Relaxed point defects in SiGe5Nb12Te24 (P-1)

Each is one defect in a periodic cell, named by the atoms that it adds and removes. Nearby atoms may have rearranged, and its site needn't be the most stable one. Unless it was free, the lattice is the bulk crystal's, which may come from another functional.

One interstitial Nb atom (Ge10Nb25Si2Te48, charge +1, atomic moments summing to 1.7 μB), relaxed in r2SCAN+rVV10:
85
Lattice="-5.7004 -10.0666 0.0029 -9.3713 10.0507 0.0024 3.6965 -1.362 -14.676" pbc="T T T"
Si 3.651 -1.362 -14.657
Si -3.941 -1.34 -14.662
Nb 0.422 -4.623 -14.289
Te -6.203 0.012 -14.297
Te 1.348 0.078 -14.282
Nb -3.616 -3.857 -13.526
Te -10.081 0.653 -13.46
Te -2.581 0.723 -13.453
Nb -5.602 6.139 -13.539
Te -5.257 -6.363 -13.144
Te -7.17 3.619 -13.065
Nb -3.089 -8.144 -12.518
Nb -4.991 1.901 -12.518
Te -1.56 -5.734 -12.34
Te -3.522 4.346 -12.312
Te -6.033 -3.311 -12.166
Nb -2.742 -10.952 -11.981
Te 1.395 -3.272 -12.017
Nb -4.563 -0.886 -11.968
Te -9.956 -2.67 -11.352
Te -2.384 -2.603 -11.306
Te 0.574 0.334 -11.05
Te -6.984 0.265 -11.039
Nb -3.995 -5.071 -10.932
Nb -5.911 4.955 -10.906
Te -10.831 0.931 -10.217
Te -3.329 0.988 -10.221
Ge -3.794 -7.613 -9.793
Ge -4.733 -2.585 -9.772
Ge -5.697 2.426 -9.777
Ge -6.505 7.498 -9.694
Te -6.156 -6.126 -9.396
Te -8.054 3.906 -9.346
Nb -3.629 -10.132 -8.639
Nb -5.469 -0.089 -8.643
Te -2.506 -5.461 -8.537
Te -4.395 4.562 -8.52
Te 0.431 -2.54 -8.266
Te -7.09 -2.566 -8.246
Nb -4.921 -4.305 -7.601
Nb -6.804 5.736 -7.582
Te -10.984 -1.914 -7.356
Te -3.443 -1.879 -7.395
Te -7.886 0.502 -7.274
Te -0.345 0.548 -7.303
Nb -4.534 -7.109 -7.085
Nb -6.412 2.934 -7.062
Te -11.768 1.171 -6.409
Te -4.241 1.191 -6.426
Te -6.949 -5.941 -6.16
Te -8.832 4.091 -6.144
Nb -5.863 -1.284 -6.027
Nb -7.729 8.778 -6.033
Te -3.287 -5.29 -5.306
Te -5.178 4.778 -5.284
Ge -4.771 -8.837 -4.909
Ge -5.636 -3.8 -4.882
Ge -6.6 1.219 -4.895
Ge -7.549 6.248 -4.892
Te -8.01 -2.352 -4.457
Te -0.543 -2.324 -4.528
Nb -5.456 -6.328 -3.774
Nb -7.346 3.72 -3.75
Te -11.97 -1.682 -3.602
Te -4.368 -1.64 -3.62
Te -8.966 1.236 -3.386
Te -1.444 1.302 -3.405
Nb -6.794 -0.482 -2.702
Nb -8.703 9.567 -2.724
Te -12.86 1.862 -2.504
Te -5.33 1.949 -2.504
Te -7.888 -5.688 -2.428
Te -9.783 4.31 -2.412
Nb -8.305 6.733 -2.198
Nb -6.365 -3.278 -2.142
Te -4.239 -5.133 -1.521
Te -6.141 5.004 -1.511
Te -1.344 -2.098 -1.309
Nb -5.907 -7.571 -1.153
Te -8.803 -2.095 -1.236
Nb -7.763 2.503 -1.16
Te -12.84 -1.471 -0.388
Te -5.211 -1.286 -0.354
Ge -6.685 -5.062 -0.025
Ge -8.493 5.009 -0.026

One interstitial Nb atom (Ge10Nb25Si2Te48, charge +3, atomic moments summing to 1.7 μB), loosely relaxed in r2SCAN+rVV10:
85
Lattice="-5.7004 -10.0666 0.0029 -9.3713 10.0507 0.0024 3.6965 -1.362 -14.676" pbc="T T T"
Si -2.001 -11.409 -14.661
Si -3.964 -1.349 -14.66
Nb 0.455 -4.617 -14.264
Te -6.196 0.033 -14.293
Te 1.372 0.063 -14.284
Nb -3.645 -3.873 -13.536
Te -10.08 0.664 -13.457
Nb -5.556 6.137 -13.531
Te -2.571 0.693 -13.449
Te -5.284 -6.379 -13.14
Te -7.132 3.63 -13.069
Nb -3.095 -8.142 -12.518
Nb -4.967 1.906 -12.498
Te -1.575 -5.726 -12.352
Te -3.488 4.345 -12.292
Te -6.055 -3.303 -12.169
Nb -2.737 -10.948 -11.974
Te 1.456 -3.262 -12.05
Nb -4.568 -0.887 -11.962
Te -9.943 -2.652 -11.338
Te -2.398 -2.614 -11.318
Te -6.98 0.295 -11.029
Te 0.574 0.333 -11.044
Nb -4.018 -5.068 -10.944
Nb -5.886 4.963 -10.901
Te -10.841 0.958 -10.202
Te -3.315 0.974 -10.205
Ge -3.814 -7.609 -9.789
Ge -4.75 -2.588 -9.771
Ge -5.67 2.43 -9.758
Ge -6.484 7.508 -9.669
Te -6.182 -6.133 -9.414
Te -8.027 3.921 -9.34
Nb -3.63 -10.136 -8.634
Nb -5.474 -0.095 -8.638
Te -2.534 -5.464 -8.542
Te -4.368 4.566 -8.51
Te -7.121 -2.56 -8.266
Te 0.444 -2.547 -8.26
Nb -4.959 -4.312 -7.611
Nb -6.78 5.746 -7.566
Te -3.464 -1.896 -7.394
Te -10.965 -1.898 -7.347
Te -7.893 0.52 -7.278
Te -0.363 0.533 -7.303
Nb -4.564 -7.114 -7.095
Nb -6.395 2.937 -7.056
Te -11.781 1.194 -6.41
Te -4.241 1.175 -6.414
Te -6.985 -5.958 -6.164
Te -8.818 4.101 -6.136
Nb -5.888 -1.289 -6.037
Nb -7.72 8.791 -6.035
Te -3.328 -5.284 -5.315
Te -5.159 4.769 -5.268
Ge -4.782 -8.833 -4.917
Ge -5.687 -3.81 -4.906
Ge -6.603 1.212 -4.895
Ge -7.526 6.246 -4.889
Te -8.053 -2.346 -4.476
Te -0.516 -2.325 -4.525
Nb -5.483 -6.339 -3.777
Nb -7.332 3.712 -3.74
Te -11.952 -1.669 -3.62
Te -4.398 -1.678 -3.633
Te -8.974 1.248 -3.387
Te -1.443 1.284 -3.391
Nb -6.818 -0.496 -2.71
Nb -8.679 9.577 -2.721
Te -12.853 1.891 -2.521
Te -5.324 1.918 -2.504
Te -7.931 -5.713 -2.433
Te -9.754 4.32 -2.391
Nb -6.425 -3.295 -2.183
Nb -8.276 6.745 -2.196
Te -4.274 -5.102 -1.533
Te -6.109 5.004 -1.515
Te -1.297 -2.11 -1.284
Nb -5.902 -7.555 -1.161
Te -8.845 -2.086 -1.242
Nb -7.748 2.496 -1.154
Te -12.801 -1.457 -0.385
Te -5.239 -1.355 -0.381
Ge -6.738 -5.057 -0.038
Ge -8.422 5.005 -0.019

One interstitial Nb atom (Ge10Nb25Si2Te48, charge -1), loosely relaxed in r2SCAN+rVV10:
85
Lattice="-5.7004 -10.0666 0.0029 -9.3713 10.0507 0.0024 3.6965 -1.362 -14.676" pbc="T T T"
Ge -2.897 -6.382 -14.648
Te 1.375 0.041 -14.356
Te -6.01 0.035 -14.262
Te -2.219 1.345 -13.699
Nb -5.479 6.154 -13.549
Nb -3.455 -3.812 -13.358
Te -10.105 0.664 -13.449
Te -5.273 -6.444 -13.213
Te -7.044 3.605 -13.144
Nb -2.06 -1.247 -12.805
Nb -3.172 -8.187 -12.527
Nb -4.825 1.906 -12.511
Te -3.446 4.385 -12.299
Te -1.63 -5.806 -12.216
Te -6.028 -3.409 -12.192
Te 1.464 -3.366 -12.207
Nb -2.755 -11.008 -12.029
Nb -4.573 -1.027 -11.832
Te -9.954 -2.647 -11.324
Te 0.479 0.151 -11.153
Te -6.992 0.342 -11.049
Nb -4.114 -5.223 -10.929
Nb -5.863 4.944 -10.943
Te -2.41 -2.914 -10.761
Te -3.24 0.852 -10.283
Te -10.947 0.89 -10.223
Ge -3.969 -7.708 -9.81
Ge -5.631 2.398 -9.814
Ge -6.63 7.428 -9.814
Ge -4.967 -2.661 -9.711
Te -6.317 -6.215 -9.375
Te -8.001 3.851 -9.405
Nb -3.753 -10.208 -8.686
Nb -5.484 -0.108 -8.641
Te -2.671 -5.63 -8.501
Te -4.372 4.584 -8.547
Te -7.234 -2.566 -8.167
Te 0.386 -2.617 -8.247
Nb -5.072 -4.362 -7.584
Nb -6.798 5.73 -7.629
Te -3.543 -1.967 -7.365
Te -11.056 -1.896 -7.42
Te -7.89 0.533 -7.289
Te -0.458 0.463 -7.295
Nb -4.693 -7.17 -7.061
Nb -6.376 2.935 -7.09
Te -11.874 1.148 -6.469
Te -4.221 1.161 -6.449
Te -8.817 4.09 -6.194
Te -7.068 -5.954 -6.103
Nb -7.778 8.762 -6.055
Nb -5.912 -1.285 -6.004
Te -3.387 -5.319 -5.325
Te -5.16 4.815 -5.341
Ge -4.849 -8.851 -4.904
Ge -5.727 -3.799 -4.861
Ge -6.571 1.238 -4.913
Ge -7.556 6.263 -4.923
Te -0.562 -2.325 -4.5
Te -8.047 -2.298 -4.369
Nb -7.313 3.763 -3.807
Nb -5.523 -6.322 -3.742
Te -11.966 -1.64 -3.653
Te -4.356 -1.679 -3.635
Te -8.913 1.276 -3.368
Te -1.482 1.292 -3.367
Nb -6.71 -0.429 -2.697
Nb -8.694 9.589 -2.723
Te -5.247 2.015 -2.589
Te -12.871 1.915 -2.54
Te -9.743 4.356 -2.428
Te -7.913 -5.652 -2.347
Nb -8.286 6.789 -2.221
Nb -6.365 -3.27 -2.109
Te -6.089 5.14 -1.65
Te -4.224 -5.07 -1.532
Te -1.304 -2.078 -1.25
Nb -5.894 -7.535 -1.167
Nb -7.656 2.621 -1.203
Te -8.636 -1.917 -1.065
Te -12.769 -1.41 -0.422
Te -4.985 -1.361 -0.429
Si -0.014 -0.008 -0.035
Si -7.351 0.231 -0.013
Ge -8.439 5.047 -0.032

One interstitial Nb atom (Ge10Nb25Si2Te48, charge +2, atomic moments summing to 2.5 μB), relaxed in r2SCAN+rVV10:
85
Lattice="-5.7004 -10.0666 0.0029 -9.3713 10.0507 0.0024 3.6965 -1.362 -14.676" pbc="T T T"
Si 3.644 -1.363 -14.663
Si -3.929 -1.339 -14.659
Nb 0.409 -4.64 -14.281
Te -6.2 0.001 -14.3
Te 1.354 0.088 -14.292
Nb -3.601 -3.856 -13.521
Te -10.083 0.645 -13.464
Te -2.582 0.729 -13.455
Nb -5.616 6.126 -13.537
Te -5.243 -6.358 -13.139
Te -7.174 3.61 -13.059
Nb -3.088 -8.145 -12.516
Nb -4.996 1.893 -12.518
Te -1.561 -5.738 -12.325
Te -3.541 4.339 -12.312
Te -6.028 -3.308 -12.162
Nb -2.748 -10.95 -11.988
Te 1.39 -3.259 -12.023
Nb -4.556 -0.884 -11.966
Te -9.972 -2.672 -11.353
Te -2.376 -2.597 -11.293
Te -6.984 0.259 -11.036
Te 0.572 0.346 -11.04
Nb -3.992 -5.061 -10.931
Nb -5.926 4.962 -10.907
Te -10.836 0.933 -10.21
Te -3.335 0.998 -10.215
Ge -3.79 -7.609 -9.788
Ge -4.731 -2.577 -9.769
Ge -5.707 2.425 -9.779
Ge -6.517 7.497 -9.692
Te -6.149 -6.123 -9.394
Te -8.065 3.901 -9.353
Nb -3.631 -10.138 -8.634
Nb -5.47 -0.089 -8.638
Te -2.497 -5.462 -8.538
Te -4.403 4.563 -8.529
Te 0.421 -2.538 -8.264
Te -7.086 -2.57 -8.239
Nb -4.909 -4.299 -7.599
Nb -6.815 5.734 -7.583
Te -10.989 -1.92 -7.353
Te -3.43 -1.869 -7.401
Te -7.889 0.498 -7.267
Te -0.351 0.558 -7.306
Nb -4.527 -7.105 -7.084
Nb -6.415 2.933 -7.067
Te -11.767 1.169 -6.408
Te -4.237 1.203 -6.43
Te -6.944 -5.925 -6.159
Te -8.837 4.084 -6.145
Nb -5.849 -1.277 -6.03
Nb -7.735 8.783 -6.039
Te -3.28 -5.293 -5.297
Te -5.186 4.779 -5.285
Ge -4.774 -8.842 -4.915
Ge -5.623 -3.793 -4.882
Ge -6.594 1.218 -4.896
Ge -7.56 6.24 -4.896
Te -7.993 -2.349 -4.459
Te -0.545 -2.322 -4.536
Nb -5.457 -6.34 -3.778
Nb -7.352 3.713 -3.75
Te -11.977 -1.697 -3.61
Te -4.356 -1.634 -3.622
Te -8.962 1.225 -3.388
Te -1.448 1.298 -3.41
Nb -6.782 -0.479 -2.698
Nb -8.707 9.564 -2.724
Te -12.858 1.854 -2.515
Te -5.322 1.957 -2.508
Te -7.871 -5.683 -2.418
Te -9.79 4.297 -2.415
Nb -8.322 6.727 -2.203
Nb -6.35 -3.273 -2.141
Te -4.227 -5.134 -1.532
Te -6.152 5.008 -1.516
Te -1.355 -2.1 -1.303
Nb -5.9 -7.566 -1.161
Te -8.788 -2.093 -1.234
Nb -7.762 2.502 -1.163
Te -12.86 -1.485 -0.39
Te -5.195 -1.275 -0.349
Ge -6.669 -5.054 -0.019
Ge -8.501 4.998 -0.029

One interstitial Si atom (Ge10Nb24Si3Te48, charge -2), loosely relaxed in r2SCAN+rVV10:
85
Lattice="-5.7004 -10.0666 0.0029 -9.3713 10.0507 0.0024 3.6965 -1.362 -14.676" pbc="T T T"
Si -3.824 -1.346 -14.65
Si -11.368 -1.377 -14.645
Ge -4.66 3.724 -14.565
Te 1.341 -0.033 -14.302
Te -6.062 0.193 -14.199
Te -8.356 3.353 -14.068
Nb -3.697 -3.906 -13.534
Te -10.135 0.704 -13.466
Nb -5.27 6.223 -13.454
Te -2.403 0.629 -13.437
Te -5.338 -6.393 -13.19
Si -6.389 3.845 -12.829
Nb -3.188 -8.184 -12.535
Nb -4.682 1.951 -12.415
Te -1.738 -5.757 -12.269
Te 1.638 -3.485 -12.157
Te -6.083 -3.231 -12.17
Te -3.214 4.412 -12.224
Nb -2.735 -10.998 -11.978
Nb -4.482 -0.886 -11.949
Te -2.41 -2.72 -11.3
Te -9.839 -2.522 -11.246
Te 0.538 0.184 -11.066
Te -6.848 0.42 -11.029
Nb -4.154 -5.122 -10.944
Nb -5.622 5.012 -10.785
Te -10.918 0.963 -10.223
Te -3.177 0.861 -10.113
Ge -3.942 -7.669 -9.84
Ge -4.788 -2.605 -9.782
Ge -6.54 7.46 -9.764
Ge -5.452 2.479 -9.73
Te -6.31 -6.175 -9.43
Te -7.86 3.909 -9.374
Nb -3.682 -10.174 -8.644
Te -2.648 -5.531 -8.555
Nb -5.423 -0.086 -8.621
Te -4.243 4.637 -8.373
Te -7.161 -2.502 -8.284
Te 0.457 -2.606 -8.237
Nb -5.074 -4.347 -7.636
Nb -6.715 5.764 -7.548
Te -3.518 -1.978 -7.357
Te -11.003 -1.836 -7.355
Te -0.42 0.452 -7.305
Te -7.848 0.594 -7.303
Nb -4.687 -7.154 -7.124
Nb -6.304 2.97 -7.03
Te -4.207 1.137 -6.361
Te -11.868 1.207 -6.435
Te -7.116 -5.999 -6.234
Te -8.75 4.131 -6.126
Nb -5.93 -1.282 -6.034
Nb -7.742 8.78 -6.015
Te -3.481 -5.313 -5.342
Te -5.102 4.808 -5.221
Ge -4.871 -8.867 -4.916
Ge -5.864 -3.838 -4.934
Ge -6.588 1.244 -4.874
Ge -7.479 6.273 -4.836
Te -8.152 -2.251 -4.505
Te -0.495 -2.367 -4.416
Nb -5.68 -6.392 -3.859
Nb -7.259 3.76 -3.707
Te -4.478 -1.731 -3.636
Te -11.929 -1.593 -3.622
Te -1.514 1.187 -3.361
Te -8.949 1.344 -3.325
Nb -6.851 -0.469 -2.695
Nb -8.66 9.584 -2.676
Te -5.276 1.895 -2.501
Te -12.936 1.974 -2.548
Te -8.041 -5.741 -2.412
Te -9.653 4.382 -2.291
Nb -6.584 -3.283 -2.219
Nb -8.168 6.799 -2.116
Te -4.467 -5.028 -1.832
Te -6.02 5.023 -1.495
Nb -5.984 -7.557 -1.184
Te -8.904 -2 -1.212
Te -1.201 -2.135 -1.134
Nb -7.638 2.545 -1.105
Te -5.26 -1.497 -0.415
Te -12.669 -1.312 -0.405
Ge -6.7 -5.061 -0.039

One interstitial Si atom (Ge10Nb24Si3Te48, charge -1, atomic moments summing to 0.8 μB), loosely relaxed in r2SCAN+rVV10:
85
Lattice="-5.7004 -10.0666 0.0029 -9.3713 10.0507 0.0024 3.6965 -1.362 -14.676" pbc="T T T"
Si -3.836 -1.356 -14.656
Si 3.668 -1.371 -14.672
Ge -4.684 3.731 -14.601
Te 1.327 -0.019 -14.292
Te -6.091 0.12 -14.235
Te -8.221 3.016 -14.122
Nb -3.685 -3.902 -13.53
Nb -5.302 6.24 -13.476
Te -10.18 0.631 -13.428
Te -2.461 0.661 -13.44
Te -5.33 -6.391 -13.171
Si -6.435 3.959 -12.872
Nb -3.184 -8.184 -12.522
Nb -4.784 1.958 -12.452
Te -1.702 -5.761 -12.296
Te 1.596 -3.466 -12.163
Te -6.07 -3.256 -12.16
Te -3.267 4.395 -12.234
Nb -2.767 -11.004 -11.961
Nb -4.506 -0.884 -11.956
Te -2.404 -2.696 -11.308
Te -9.869 -2.541 -11.252
Te 0.528 0.218 -11.044
Te -6.885 0.385 -11.03
Nb -4.11 -5.115 -10.938
Nb -5.668 5.008 -10.788
Te -10.91 0.948 -10.213
Te -3.224 0.898 -10.144
Ge -3.91 -7.656 -9.819
Ge -4.772 -2.598 -9.777
Ge -6.557 7.459 -9.75
Ge -5.514 2.478 -9.74
Te -6.268 -6.164 -9.41
Te -7.901 3.913 -9.367
Nb -3.672 -10.167 -8.633
Nb -5.439 -0.083 -8.627
Te -2.609 -5.516 -8.545
Te -4.262 4.61 -8.39
Te -7.144 -2.517 -8.273
Te 0.449 -2.59 -8.232
Nb -5.031 -4.332 -7.623
Nb -6.728 5.759 -7.552
Te -10.997 -1.85 -7.361
Te -3.497 -1.945 -7.364
Te -0.401 0.48 -7.288
Te -7.861 0.578 -7.294
Nb -4.645 -7.137 -7.105
Nb -6.325 2.965 -7.034
Te -11.837 1.204 -6.425
Te -4.212 1.152 -6.378
Te -7.068 -5.978 -6.199
Te -8.761 4.134 -6.125
Nb -5.915 -1.275 -6.034
Nb -7.73 8.784 -6.015
Te -3.434 -5.294 -5.323
Te -5.107 4.802 -5.231
Ge -4.834 -8.852 -4.907
Ge -5.81 -3.816 -4.917
Ge -6.59 1.241 -4.879
Ge -7.479 6.272 -4.845
Te -8.125 -2.265 -4.499
Te -0.493 -2.35 -4.438
Nb -5.62 -6.368 -3.819
Nb -7.263 3.756 -3.717
Te -4.462 -1.701 -3.626
Te -11.923 -1.606 -3.621
Te -1.49 1.221 -3.366
Te -8.955 1.33 -3.348
Nb -6.85 -0.464 -2.693
Nb -8.656 9.588 -2.686
Te -5.287 1.904 -2.497
Te -12.917 1.967 -2.52
Te -8.009 -5.728 -2.412
Te -9.654 4.382 -2.343
Nb -6.556 -3.27 -2.2
Nb -8.18 6.8 -2.134
Te -4.433 -4.994 -1.74
Te -6.038 5.015 -1.494
Nb -5.975 -7.554 -1.167
Te -1.22 -2.126 -1.166
Te -8.897 -2.012 -1.211
Nb -7.671 2.535 -1.121
Te -5.258 -1.466 -0.406
Te -12.684 -1.327 -0.411
Ge -6.705 -5.058 -0.023

One interstitial Te atom (Ge10Nb24Si2Te49, charge +2), relaxed in r2SCAN+rVV10:
85
Lattice="-5.7004 -10.0666 0.0029 -9.3713 10.0507 0.0024 3.6965 -1.362 -14.676" pbc="T T T"
Ge -3.074 -6.416 -14.665
Si -4.004 -1.357 -14.67
Te 0.366 -4.784 -14.381
Te 1.405 -0.005 -14.313
Te -6.197 0.082 -14.291
Nb -3.749 -3.9 -13.52
Te -2.555 0.641 -13.452
Nb -5.373 6.191 -13.517
Te -10.073 0.765 -13.432
Te -5.374 -6.426 -13.157
Te -7.004 3.641 -13.023
Nb -3.171 -8.167 -12.524
Nb -4.9 1.885 -12.496
Te -3.402 4.33 -12.266
Te -1.807 -5.737 -12.156
Te -6.142 -3.288 -12.166
Te 1.545 -3.284 -12.075
Nb -2.687 -10.949 -11.998
Nb -4.598 -0.908 -11.962
Te -2.488 -2.681 -11.298
Te -9.862 -2.611 -11.304
Te 0.554 0.245 -11.07
Te -6.975 0.33 -11.031
Nb -4.202 -5.123 -10.911
Nb -5.797 4.998 -10.898
Te -3.308 0.908 -10.187
Te -10.884 0.998 -10.215
Ge -3.931 -7.639 -9.811
Ge -4.847 -2.607 -9.771
Ge -5.626 2.435 -9.757
Ge -6.465 7.509 -9.708
Te -6.316 -6.191 -9.372
Te -7.97 3.939 -9.35
Nb -3.641 -10.144 -8.659
Te -2.631 -5.49 -8.563
Nb -5.495 -0.098 -8.627
Te -4.328 4.573 -8.505
Te 0.481 -2.562 -8.256
Te -7.182 -2.54 -8.241
Nb -5.045 -4.33 -7.618
Nb -6.73 5.754 -7.568
Te -10.94 -1.868 -7.386
Te -3.518 -1.931 -7.395
Te -0.364 0.483 -7.277
Te -7.9 0.558 -7.275
Nb -4.622 -7.13 -7.101
Nb -6.37 2.947 -7.053
Te -11.779 1.223 -6.465
Te -4.241 1.151 -6.399
Te -7.053 -5.99 -6.169
Te -8.785 4.142 -6.14
Nb -5.922 -1.287 -6.022
Nb -7.669 8.791 -6.047
Te -3.386 -5.273 -5.349
Te -5.119 4.758 -5.263
Ge -4.733 -8.835 -4.935
Ge -5.762 -3.816 -4.91
Ge -6.611 1.222 -4.887
Ge -7.455 6.265 -4.882
Te -8.103 -2.334 -4.488
Te -0.429 -2.302 -4.482
Nb -5.534 -6.363 -3.841
Te -11.837 -1.649 -3.663
Nb -7.305 3.73 -3.739
Te -4.443 -1.712 -3.605
Te -1.376 1.228 -3.38
Te -8.986 1.296 -3.378
Nb -6.871 -0.499 -2.707
Nb -14.203 -0.443 -2.737
Te -5.33 1.887 -2.495
Te -12.805 1.979 -2.544
Te -7.95 -5.771 -2.415
Te -9.706 4.41 -2.367
Nb -6.511 -3.308 -2.186
Nb -8.156 6.802 -2.182
Te -4.403 -5.144 -1.633
Te -6.041 4.996 -1.521
Te -1.101 -1.92 -1.315
Nb -5.884 -7.56 -1.154
Te -8.907 -2.085 -1.247
Nb -7.736 2.525 -1.144
Te -12.645 -1.396 -0.386
Te -5.346 -1.341 -0.338
Si -14.942 0.025 0.001
Ge -8.349 5.043 -0.003

One interstitial Te atom (Ge10Nb24Si2Te49, charge -2), relaxed in r2SCAN+rVV10:
85
Lattice="-5.7004 -10.0666 0.0029 -9.3713 10.0507 0.0024 3.6965 -1.362 -14.676" pbc="T T T"
Si -11.25 -1.34 -14.663
Ge -4.641 3.693 -14.629
Te 0.378 -4.75 -14.283
Te 1.421 -0.037 -14.288
Te -6.152 0.131 -14.238
Nb -3.775 -3.906 -13.549
Te -2.505 0.581 -13.482
Te -10.067 0.792 -13.473
Nb -5.332 6.208 -13.488
Te -5.359 -6.442 -13.169
Te -6.888 3.568 -12.979
Nb -3.15 -8.164 -12.534
Nb -4.769 1.888 -12.425
Te -1.787 -5.741 -12.204
Te -6.141 -3.288 -12.157
Te -3.32 4.351 -12.247
Nb -2.643 -10.936 -11.954
Te 1.599 -3.314 -12.04
Nb -4.558 -0.923 -11.963
Te -2.467 -2.719 -11.334
Te -9.801 -2.581 -11.277
Te 0.588 0.223 -11.074
Te -6.924 0.336 -11.029
Nb -4.2 -5.142 -10.925
Nb -5.72 4.987 -10.867
Te -3.22 0.836 -10.16
Te -10.853 1.028 -10.215
Ge -3.921 -7.644 -9.821
Ge -4.833 -2.622 -9.783
Ge -5.525 2.433 -9.758
Ge -6.429 7.49 -9.732
Te -6.327 -6.206 -9.393
Te -7.908 3.93 -9.357
Nb -3.617 -10.139 -8.651
Te -2.642 -5.489 -8.555
Nb -5.467 -0.106 -8.635
Te -4.293 4.583 -8.454
Te 0.51 -2.563 -8.256
Te -7.19 -2.539 -8.285
Nb -5.08 -4.349 -7.622
Nb -6.706 5.767 -7.557
Te -3.542 -1.962 -7.371
Te -10.941 -1.848 -7.36
Te -0.355 0.462 -7.295
Te -7.896 0.572 -7.327
Nb -4.643 -7.138 -7.111
Nb -6.354 2.954 -7.051
Te -11.793 1.233 -6.455
Te -4.261 1.123 -6.365
Te -7.099 -6.026 -6.215
Te -8.774 4.165 -6.159
Nb -5.966 -1.298 -6.048
Nb -7.668 8.794 -6.03
Te -3.443 -5.27 -5.335
Te -5.122 4.754 -5.246
Ge -4.766 -8.833 -4.927
Ge -5.856 -3.836 -4.915
Ge -6.668 1.225 -4.905
Ge -7.457 6.286 -4.865
Te -8.182 -2.296 -4.536
Te -0.435 -2.299 -4.446
Nb -5.626 -6.371 -3.851
Nb -7.323 3.755 -3.737
Te -4.539 -1.702 -3.622
Te -11.855 -1.619 -3.637
Te -1.421 1.199 -3.375
Te -9.054 1.363 -3.38
Nb -6.978 -0.468 -2.741
Nb -14.23 -0.431 -2.707
Te -5.368 1.873 -2.518
Te -12.85 2.018 -2.549
Te -8.02 -5.787 -2.409
Te -9.715 4.436 -2.325
Nb -6.609 -3.3 -2.211
Nb -8.152 6.815 -2.149
Te -4.432 -5.061 -1.73
Te -6.025 4.999 -1.525
Te -1.125 -1.966 -1.252
Nb -5.92 -7.552 -1.187
Te -8.989 -2.083 -1.25
Nb -7.74 2.547 -1.15
Te -12.631 -1.364 -0.384
Te -5.4 -1.394 -0.437
Si -7.675 -0.013 -0.059
Ge -6.743 -5.049 -0.03

One interstitial Te atom (Ge10Nb24Si2Te49, charge +1, atomic moments summing to 0.8 μB), relaxed in r2SCAN+rVV10:
85
Lattice="-5.7004 -10.0666 0.0029 -9.3713 10.0507 0.0024 3.6965 -1.362 -14.676" pbc="T T T"
Ge -4.663 3.686 -14.662
Te 0.397 -4.801 -14.345
Te 1.408 -0.008 -14.305
Te -6.188 0.089 -14.28
Nb -3.742 -3.899 -13.529
Te -2.54 0.625 -13.461
Te -10.066 0.77 -13.453
Nb -5.376 6.194 -13.51
Te -5.356 -6.424 -13.174
Te -6.978 3.628 -12.963
Nb -3.157 -8.161 -12.529
Nb -4.871 1.882 -12.487
Te -3.385 4.335 -12.261
Te -1.794 -5.734 -12.165
Te -6.14 -3.29 -12.176
Nb -2.672 -10.94 -11.986
Te 1.564 -3.287 -12.043
Nb -4.59 -0.912 -11.967
Te -2.483 -2.686 -11.303
Te -9.846 -2.603 -11.303
Te 0.567 0.242 -11.072
Te -6.963 0.339 -11.034
Nb -4.201 -5.126 -10.919
Nb -5.769 5 -10.867
Te -3.291 0.894 -10.183
Te -10.87 1.006 -10.214
Ge -3.924 -7.639 -9.817
Ge -4.85 -2.613 -9.779
Ge -5.602 2.438 -9.75
Ge -6.449 7.508 -9.707
Te -6.322 -6.199 -9.387
Te -7.953 3.94 -9.34
Nb -3.63 -10.143 -8.658
Te -2.636 -5.486 -8.561
Nb -5.491 -0.099 -8.629
Te -4.312 4.575 -8.475
Te 0.494 -2.563 -8.255
Te -7.191 -2.536 -8.253
Nb -5.062 -4.337 -7.625
Nb -6.72 5.757 -7.557
Te -10.937 -1.862 -7.369
Te -3.529 -1.941 -7.394
Te -0.365 0.475 -7.293
Te -7.901 0.565 -7.287
Nb -4.633 -7.133 -7.112
Nb -6.363 2.949 -7.045
Te -11.788 1.229 -6.459
Te -4.245 1.143 -6.393
Te -7.074 -6 -6.19
Te -8.782 4.148 -6.136
Nb -5.937 -1.289 -6.029
Nb -7.671 8.793 -6.043
Te -3.41 -5.276 -5.348
Te -5.12 4.758 -5.247
Ge -4.755 -8.836 -4.94
Ge -5.787 -3.826 -4.916
Ge -6.623 1.222 -4.889
Ge -7.457 6.273 -4.87
Te -8.122 -2.327 -4.496
Te -0.435 -2.305 -4.477
Nb -5.577 -6.377 -3.85
Te -11.849 -1.638 -3.652
Nb -7.309 3.735 -3.731
Te -4.462 -1.715 -3.617
Te -1.403 1.215 -3.385
Te -9.002 1.309 -3.379
Nb -6.892 -0.492 -2.716
Nb -8.521 9.626 -2.735
Te -12.823 1.983 -2.556
Te -5.337 1.887 -2.498
Te -7.969 -5.769 -2.41
Te -9.711 4.411 -2.357
Nb -6.522 -3.305 -2.192
Nb -8.165 6.804 -2.17
Te -4.38 -5.13 -1.692
Te -6.048 4.996 -1.506
Te -1.118 -1.927 -1.306
Nb -5.897 -7.558 -1.177
Te -8.917 -2.086 -1.247
Nb -7.74 2.526 -1.142
Te -12.652 -1.387 -0.386
Te -5.348 -1.347 -0.377
Ge -6.735 -5.051 -0.008
Si -14.954 0.03 0.001
Si -7.681 -0.002 -0.01
